Relaxed surfaces of ZrRuSb (F-43m)

Miller indices refer to the conventional cell with roughly a = 6.3 Å. A slab's termination, or an adsorbate's site, needn't be the most stable one. Unless it was free, the lattice is the bulk crystal's, which may come from another functional.

A (111) slab (4 Ru, 4 Sb and 4 Zr atoms), relaxed in PBEsol with the first 6 atoms held:
12
Lattice="4.4327 0 0 -2.2163 3.8388 0 0 0 27.6674" pbc="T T F"
Sb 2.216 1.28 11.119
Ru 0 0 12.024
Zr 0 2.559 12.929
Sb 0 0 14.739
Ru 0 2.559 15.643
Zr 2.216 1.28 16.548
Sb 0 2.559 7.693
Ru 2.216 1.28 8.375
Zr 0 0 9.355
Sb 0 2.559 18.355
Ru 2.216 1.28 19.225
Zr 0 0 20.017

A (100) slab (10 Ru, 10 Sb and 10 Zr atoms), relaxed in PBEsol:
30
Lattice="6.2688 0 0 0 6.2688 0 0 0 30.6719" pbc="T T F"
Ru 1.567 4.702 7.747
Sb 3.187 0.053 9.067
Sb 6.216 3.082 9.067
Zr 3.047 3.222 9.121
Zr 0.088 6.181 9.121
Ru 1.567 1.567 10.576
Ru 4.702 4.702 10.576
Zr 3.138 0.003 12.208
Sb 6.268 0 12.211
Sb 3.135 3.134 12.211
Zr 6.265 3.131 12.208
Ru 1.567 4.702 13.748
Ru 4.702 1.567 13.752
Zr 0.002 0 15.336
Sb 3.137 0 15.336
Zr 3.132 3.134 15.336
Sb 6.267 3.134 15.336
Ru 1.567 1.567 16.924
Ru 4.702 4.702 16.92
Sb 6.268 0 18.461
Sb 3.135 3.134 18.461
Zr 6.265 3.138 18.464
Zr 3.138 6.265 18.464
Ru 4.702 1.567 20.096
Ru 1.567 4.702 20.096
Zr 0.088 0.088 21.551
Zr 3.047 3.047 21.551
Sb 6.216 3.187 21.604
Sb 3.187 6.216 21.604
Ru 1.567 1.567 22.925

A (110) slab (7 Ru, 7 Sb and 7 Zr atoms), relaxed in PBEsol:
21
Lattice="4.4327 0 0 0 6.2688 0 0 0 28.298" pbc="T T F"
Sb 0 3.077 7.497
Zr 0 0.029 7.642
Ru 2.216 1.582 7.59
Ru 0 4.716 9.614
Zr 2.216 3.069 9.709
Sb 2.216 6.247 9.777
Zr 0 0.018 11.932
Ru 2.216 1.58 11.925
Sb 0 3.158 11.938
Sb 2.216 0.026 14.149
Zr 2.216 3.163 14.149
Ru 0 4.714 14.149
Zr 0 0.018 16.366
Ru 2.216 1.58 16.373
Sb 0 3.158 16.36
Sb 2.216 6.247 18.521
Zr 2.216 3.069 18.589
Ru 0 4.716 18.684
Zr 0 0.029 20.656
Ru 2.216 1.582 20.708
Sb 0 3.077 20.801

A (331) slab (10 Ru, 10 Sb and 10 Zr atoms), relaxed in PBEsol with the first 12 atoms held:
30
Lattice="4.4327 0 0 2.2163 9.6608 0 0 0 28.6624" pbc="T T F"
Sb 4.433 4.068 11.814
Ru 2.216 2.542 12.174
Zr 4.433 1.017 12.534
Sb 2.216 7.627 13.253
Ru 4.433 6.102 13.612
Zr 2.216 4.576 13.972
Sb 2.216 1.525 14.691
Ru 0 0 15.05
Zr 4.433 8.135 15.41
Sb 4.433 5.085 16.129
Ru 2.216 3.559 16.488
Zr 4.433 2.034 16.848
Sb 4.433 2.891 7.651
Ru 2.216 1.493 7.986
Zr 2.216 9.613 8.356
Sb 2.216 6.508 9.015
Ru 4.433 5.021 9.212
Zr 2.216 3.476 9.701
Sb 2.216 0.473 10.458
Ru 2.216 8.629 10.678
Zr 4.433 7.061 11.076
Sb 2.216 8.616 17.539
Ru 4.433 7.147 18.027
Zr 2.216 5.536 18.297
Sb 2.216 2.498 18.958
Ru 4.433 1.025 19.313
Zr 4.433 9.139 19.648
Sb 4.433 6.077 20.48
Ru 2.216 4.536 20.711
Zr 4.433 3.068 20.938
